Relaxed structures from a DFT study of As on N's site at the prismatic stacking fault on (11-20) in GaN (P63mc)

They can include metastable forms and reference structures, such as a clean host or a free molecule. Learned potentials proposed many of the starting structures, and made any amorphous part.

A guest at one site (AsGa120N119), relaxed in r2SCAN:
240
Lattice="10.3685 0 0 0 11.0286 0 -2.5921 0 24.0629" pbc="T T T"
Ga 0.051 0.916 0.731
As 3.254 0.92 0.731
Ga 5.518 0.916 0.731
N 8.442 0.919 0.731
N 0.641 4.587 0.731
Ga 2.594 4.572 0.731
N 5.806 4.579 0.731
Ga 7.76 4.599 0.731
Ga -0.004 6.427 0.731
N 3.222 6.414 0.731
Ga 5.174 6.421 0.731
N 8.409 6.435 0.731
Ga 2.491 9.826 0.731
N 0.562 10.043 0.731
N 5.92 10.049 0.731
Ga 7.855 10.071 0.731
Ga -0.019 3.711 2.337
Ga 5.188 3.667 2.339
N 8.414 3.709 2.33
N 0.635 7.327 2.335
N 5.816 7.335 2.328
Ga 7.766 7.34 2.33
Ga 5.188 9.18 2.317
N 0.562 1.863 2.381
N 5.92 1.861 2.376
Ga 7.855 1.854 2.357
N 3.229 3.75 2.389
Ga 2.589 7.287 2.357
N 3.229 9.104 2.368
Ga -0.018 9.161 2.357
N 8.414 9.172 2.354
Ga 2.49 1.972 2.574
Ga 5.188 0.928 3.924
N 0.634 4.601 3.941
N 5.818 4.595 3.933
Ga 7.765 4.601 3.932
Ga -0.013 6.432 3.936
Ga 5.183 6.432 3.931
N 8.406 6.436 3.93
N 0.641 10.105 3.924
Ga 2.595 10.111 3.922
N 5.805 10.109 3.915
Ga 7.759 10.107 3.927
Ga -0.019 0.905 3.962
N 3.229 0.929 4.023
N 8.413 0.907 3.952
Ga 2.587 4.633 3.979
N 3.234 6.441 3.968
N 0.635 1.838 5.54
N 5.817 1.838 5.529
Ga 7.765 1.843 5.529
Ga -0.008 3.674 5.526
N 3.225 3.682 5.549
Ga 5.179 3.675 5.525
N 8.409 3.679 5.52
N 0.632 7.356 5.523
Ga 2.586 7.375 5.536
N 5.818 7.357 5.52
Ga 7.77 7.361 5.52
Ga -0.005 9.192 5.521
N 3.224 9.206 5.529
Ga 5.175 9.194 5.516
N 8.409 9.197 5.52
Ga 2.588 1.845 5.595
Ga -0.013 0.91 7.119
Ga 5.178 0.91 7.114
N 8.407 0.93 7.117
N 0.632 4.594 7.113
Ga 2.582 4.619 7.122
N 5.818 4.594 7.112
Ga 7.767 4.611 7.104
Ga -0.01 6.426 7.106
Ga 5.175 6.428 7.104
N 8.409 6.445 7.108
N 3.225 6.45 7.119
N 0.632 10.107 7.111
Ga 2.583 10.127 7.115
N 5.817 10.105 7.107
Ga 7.767 10.125 7.105
N 3.23 0.926 7.159
N 0.643 1.841 8.698
N 5.83 1.841 8.695
Ga 2.586 1.867 8.732
Ga 7.771 1.863 8.708
Ga -0.006 3.664 8.707
N 3.237 3.688 8.701
Ga 5.18 3.663 8.706
N 8.42 3.686 8.689
N 0.644 7.353 8.689
Ga 2.587 7.379 8.711
N 5.828 7.354 8.689
Ga 7.771 7.376 8.702
Ga -0.006 9.175 8.704
N 3.237 9.199 8.696
Ga 5.179 9.176 8.703
N 8.42 9.198 8.688
Ga 7.778 4.587 10.248
Ga 0.001 6.455 10.249
Ga 7.778 10.099 10.249
Ga 0 0.937 10.252
Ga 5.187 0.939 10.253
N 3.247 0.981 10.27
N 8.429 0.978 10.255
N 0.653 4.547 10.253
N 5.838 4.547 10.254
Ga 2.594 4.59 10.256
N 3.246 6.497 10.259
Ga 5.187 6.455 10.25
N 8.429 6.495 10.252
N 0.653 10.058 10.253
Ga 2.595 10.1 10.255
N 5.837 10.058 10.253
Ga 2.594 0.936 12.107
Ga 7.778 0.936 12.099
N 0.654 0.977 12.093
N 5.838 0.977 12.097
N 3.246 4.547 12.099
N 8.429 4.545 12.094
Ga 0.001 4.588 12.097
Ga 5.186 4.588 12.1
N 0.653 6.496 12.094
Ga 2.594 6.455 12.103
N 5.837 6.496 12.096
Ga 7.778 6.454 12.098
Ga 0.002 10.098 12.098
N 3.245 10.055 12.1
Ga 5.186 10.098 12.1
N 8.429 10.056 12.094
Ga -0.006 1.863 13.636
Ga 5.179 1.862 13.643
Ga 2.587 3.662 13.645
Ga 7.771 3.662 13.642
Ga -0.006 7.377 13.642
Ga 5.179 7.376 13.646
Ga 2.587 9.175 13.648
Ga 7.771 9.175 13.644
N 3.237 1.84 13.661
N 8.42 1.84 13.655
N 0.644 3.685 13.654
N 5.828 3.685 13.659
N 3.237 7.353 13.663
N 8.42 7.353 13.658
N 0.644 9.198 13.657
N 5.828 9.199 13.66
N 0.634 0.929 15.221
Ga 2.583 0.911 15.241
N 5.817 0.93 15.235
Ga 7.765 0.911 15.236
Ga -0.01 4.614 15.234
N 3.225 4.593 15.237
Ga 5.175 4.612 15.242
N 8.409 4.594 15.234
N 0.633 6.445 15.233
Ga 2.583 6.426 15.244
N 5.817 6.445 15.238
Ga 7.766 6.426 15.241
Ga -0.009 10.126 15.238
N 3.225 10.107 15.24
Ga 5.175 10.126 15.243
N 8.409 10.107 15.236
Ga -0.008 1.849 16.798
N 3.227 1.842 16.821
Ga 5.178 1.846 16.821
N 8.409 1.842 16.815
N 0.633 3.684 16.813
Ga 2.586 3.678 16.825
N 5.817 3.683 16.825
Ga 7.769 3.678 16.822
Ga -0.007 7.361 16.819
N 3.226 7.355 16.827
Ga 5.178 7.359 16.827
N 8.409 7.354 16.823
N 0.633 9.195 16.818
Ga 2.586 9.191 16.828
N 5.817 9.196 16.825
Ga 7.769 9.191 16.824
N 0.639 0.918 18.367
Ga 2.589 0.92 18.408
N 5.815 0.922 18.408
Ga 7.766 0.92 18.401
N -1.96 4.6 18.411
Ga -0.007 4.607 18.398
N 3.226 4.6 18.414
Ga 5.178 4.6 18.416
N 0.633 6.442 18.406
Ga 2.586 6.438 18.417
N 5.817 6.437 18.417
Ga 7.769 6.436 18.414
N -1.96 10.113 18.413
Ga -0.006 10.115 18.406
N 3.225 10.111 18.419
Ga 5.177 10.113 18.416
Ga -0.005 1.841 19.931
N -1.957 1.84 19.985
N 3.225 1.84 19.998
Ga 5.173 1.84 19.997
N 0.633 3.678 19.978
Ga 2.587 3.677 20.001
N 5.817 3.676 20.006
Ga 7.768 3.676 19.998
N -1.96 7.358 20.003
Ga -0.007 7.371 19.99
N 3.226 7.359 20.007
Ga 5.177 7.358 20.006
N 0.632 9.202 19.997
Ga 2.582 9.195 20.011
N 5.817 9.194 20.006
Ga 7.771 9.194 20.004
N 0.637 0.927 21.502
Ga -0.005 4.632 21.545
Ga 2.596 0.929 21.602
N 5.821 0.905 21.573
Ga 7.757 0.905 21.562
N -1.958 4.601 21.584
N 3.226 4.596 21.592
Ga 5.173 4.599 21.593
N 0.642 6.44 21.557
Ga 2.591 6.433 21.595
N 5.814 6.435 21.595
Ga 7.763 6.433 21.588
N -1.951 10.105 21.6
Ga 0.003 10.109 21.603
N 3.213 10.109 21.61
Ga 5.167 10.105 21.598
Ga -0.103 1.971 22.951
N -2.031 1.863 23.144
N 0.636 3.749 23.136
N 3.328 1.861 23.15
Ga 5.262 1.854 23.167
Ga 2.596 3.667 23.186
N 5.822 3.709 23.195
Ga 7.757 3.711 23.187
N -1.957 7.327 23.189
Ga -0.003 7.286 23.167
N 3.224 7.335 23.198
Ga 5.173 7.34 23.194
N 0.637 9.103 23.157
Ga 2.596 9.18 23.208
N 5.822 9.171 23.171
Ga 7.758 9.161 23.168

A guest at one site (AsGa120N119), relaxed in r2SCAN:
240
Lattice="10.3685 0 0 0 11.0286 0 -2.5921 0 24.0629" pbc="T T T"
Ga 5.187 0.908 0.726
Ga 5.187 6.424 0.749
Ga -0.02 6.468 0.747
N 8.413 6.465 0.739
N 0.634 10.084 0.744
N 5.815 10.091 0.737
Ga 7.765 10.096 0.74
N 3.228 0.831 0.777
Ga -0.019 0.889 0.766
N 8.413 0.899 0.763
N 0.561 4.619 0.79
N 5.919 4.617 0.785
Ga 7.854 4.61 0.767
N 3.228 6.506 0.798
Ga 2.588 10.042 0.767
Ga 2.489 4.728 0.983
N 0.641 1.833 2.334
Ga 2.594 1.837 2.331
N 5.805 1.837 2.325
Ga 7.758 1.833 2.336
Ga 5.187 3.685 2.333
N 5.817 7.352 2.343
Ga 7.765 7.356 2.341
Ga -0.014 9.189 2.345
Ga 5.183 9.189 2.34
N 8.405 9.191 2.34
Ga -0.02 3.662 2.371
N 3.228 3.684 2.433
N 8.413 3.662 2.362
N 0.633 7.357 2.35
Ga 2.586 7.388 2.389
N 3.234 9.196 2.377
Ga -0.006 0.921 3.93
N 3.223 0.931 3.937
Ga 5.174 0.922 3.924
N 8.408 0.923 3.928
N 0.634 4.595 3.948
N 5.816 4.595 3.937
Ga 7.764 4.597 3.938
Ga -0.009 6.431 3.935
Ga 5.178 6.433 3.934
N 8.408 6.433 3.928
N 0.631 10.113 3.931
Ga 2.584 10.128 3.944
N 5.818 10.114 3.928
Ga 7.769 10.115 3.928
Ga 2.587 4.598 4.004
N 3.224 6.435 3.957
N 0.632 1.839 5.522
Ga 2.585 1.845 5.529
N 5.817 1.837 5.518
Ga 7.769 1.843 5.519
Ga -0.011 3.675 5.533
Ga 5.18 3.675 5.528
N 8.407 3.68 5.527
N 0.631 7.354 5.524
Ga 2.585 7.365 5.537
N 5.817 7.355 5.523
Ga 7.769 7.358 5.518
Ga -0.008 9.191 5.52
N 3.224 9.201 5.53
Ga 5.178 9.192 5.518
N 8.408 9.195 5.519
N 3.23 3.676 5.569
Ga -0.011 0.91 7.104
N 3.224 0.929 7.115
Ga 5.174 0.91 7.102
N 8.408 0.929 7.108
N 0.631 4.594 7.117
Ga 2.581 4.614 7.132
N 5.818 4.593 7.114
Ga 7.766 4.612 7.108
Ga -0.011 6.426 7.106
N 3.225 6.446 7.121
Ga 5.175 6.426 7.106
N 8.408 6.445 7.108
N 0.632 10.106 7.108
Ga 2.582 10.127 7.111
N 5.817 10.106 7.108
Ga 7.766 10.125 7.102
N 0.643 1.838 8.687
N 5.827 1.838 8.686
Ga 2.587 1.861 8.707
Ga 7.77 1.86 8.701
Ga -0.008 3.66 8.705
N 3.237 3.682 8.704
Ga 5.179 3.661 8.706
N 8.419 3.683 8.689
N 0.643 7.355 8.687
Ga 2.586 7.379 8.71
N 5.828 7.354 8.689
Ga 7.77 7.376 8.701
Ga -0.007 9.176 8.701
N 3.236 9.2 8.692
Ga 5.179 9.176 8.702
N 8.419 9.199 8.686
Ga 0.001 0.937 10.246
Ga 5.185 0.937 10.247
N 8.428 0.978 10.25
N 0.653 4.546 10.248
Ga 7.777 4.586 10.246
Ga 0.001 6.454 10.245
Ga 5.185 6.453 10.248
N 8.428 6.494 10.249
N 0.652 10.058 10.249
Ga 7.777 10.099 10.246
N 3.245 0.978 10.254
N 5.837 4.545 10.252
Ga 2.593 4.585 10.256
N 3.245 6.495 10.256
Ga 2.593 10.1 10.25
N 5.837 10.058 10.251
Ga 2.593 0.937 12.099
Ga 7.777 0.937 12.095
N 0.652 0.978 12.09
N 5.836 0.979 12.093
N 3.246 4.546 12.097
N 8.428 4.544 12.09
Ga 0 4.585 12.088
Ga 5.186 4.586 12.097
N 0.652 6.495 12.089
Ga 2.593 6.455 12.099
N 5.837 6.494 12.094
Ga 7.777 6.453 12.095
Ga 0.001 10.099 12.094
N 3.245 10.058 12.095
Ga 5.185 10.099 12.097
N 8.428 10.058 12.092
Ga -0.006 1.861 13.637
Ga 5.178 1.86 13.642
N 0.644 3.682 13.64
Ga 2.587 3.661 13.641
Ga 7.769 3.66 13.635
Ga -0.007 7.379 13.634
Ga 5.178 7.377 13.642
Ga 2.587 9.176 13.644
Ga 7.77 9.176 13.64
N 3.235 1.838 13.659
N 8.419 1.838 13.655
N 5.827 3.683 13.654
N 3.236 7.355 13.658
N 8.419 7.354 13.654
N 0.644 9.199 13.652
N 5.827 9.199 13.657
N 0.632 0.929 15.229
Ga 2.582 0.91 15.242
N 5.816 0.929 15.235
Ga 7.766 0.91 15.238
Ga -0.011 4.614 15.212
N 3.226 4.594 15.231
Ga 5.174 4.612 15.236
N 8.408 4.593 15.225
N 0.632 6.446 15.223
Ga 2.583 6.426 15.239
N 5.816 6.445 15.235
Ga 7.765 6.426 15.236
Ga -0.01 10.127 15.233
N 3.225 10.106 15.237
Ga 5.174 10.125 15.241
N 8.408 10.106 15.234
Ga -0.007 1.845 16.815
N 3.225 1.838 16.827
Ga 5.177 1.843 16.825
N 8.408 1.839 16.821
N 0.638 3.676 16.775
Ga 2.588 3.675 16.817
N 5.815 3.68 16.816
Ga 7.765 3.675 16.809
Ga -0.008 7.365 16.807
N 3.225 7.355 16.822
Ga 5.177 7.358 16.825
N 8.408 7.354 16.819
N 0.632 9.201 16.814
Ga 2.585 9.193 16.826
N 5.816 9.195 16.825
Ga 7.768 9.191 16.822
Ga -0.005 4.598 18.34
N 0.631 0.931 18.407
Ga 2.582 0.922 18.42
N 5.816 0.923 18.415
Ga 7.77 0.921 18.413
N -1.958 4.595 18.395
N 3.224 4.595 18.407
Ga 5.172 4.597 18.406
N 0.632 6.435 18.387
Ga 2.586 6.433 18.41
N 5.816 6.433 18.415
Ga 7.767 6.431 18.408
N -1.961 10.113 18.412
Ga -0.008 10.128 18.399
N 3.226 10.114 18.416
Ga 5.177 10.115 18.415
N 0.636 3.684 19.911
N -1.951 1.833 20.009
Ga 0.002 1.837 20.013
N 3.212 1.837 20.019
Ga 5.166 1.833 20.007
Ga 2.595 3.685 20.011
N 5.821 3.662 19.982
Ga 7.757 3.662 19.972
N -1.959 7.357 19.993
Ga -0.006 7.388 19.955
N 3.225 7.352 20.001
Ga 5.173 7.356 20.002
N 0.641 9.196 19.966
Ga 2.591 9.189 20.004
N 5.813 9.191 20.004
Ga 7.763 9.189 19.998
Ga -0.103 4.728 21.36
N 0.636 6.506 21.545
N 0.636 0.831 21.567
Ga 2.595 0.908 21.618
N 5.821 0.899 21.58
Ga 7.758 0.889 21.577
N -2.031 4.619 21.553
N 3.327 4.617 21.559
Ga 5.262 4.61 21.577
Ga 2.595 6.424 21.595
N 5.821 6.465 21.604
Ga 7.757 6.468 21.596
Ga -0.004 10.042 21.577
N -1.958 10.084 21.599
N 3.223 10.091 21.607
Ga 5.173 10.096 21.604
Ga -0.102 1.554 23.203
N -2.031 1.771 23.203
N 3.327 1.776 23.203
Ga 5.262 1.799 23.203
As 0.661 3.676 23.203
Ga 2.925 3.672 23.203
N 5.849 3.675 23.203
Ga 7.826 3.672 23.203
N -1.952 7.343 23.203
Ga 0.001 7.328 23.203
N 3.213 7.335 23.203
Ga 5.167 7.355 23.203
N 0.629 9.17 23.203
Ga 2.581 9.177 23.203
N 5.816 9.191 23.203
Ga 7.772 9.183 23.203
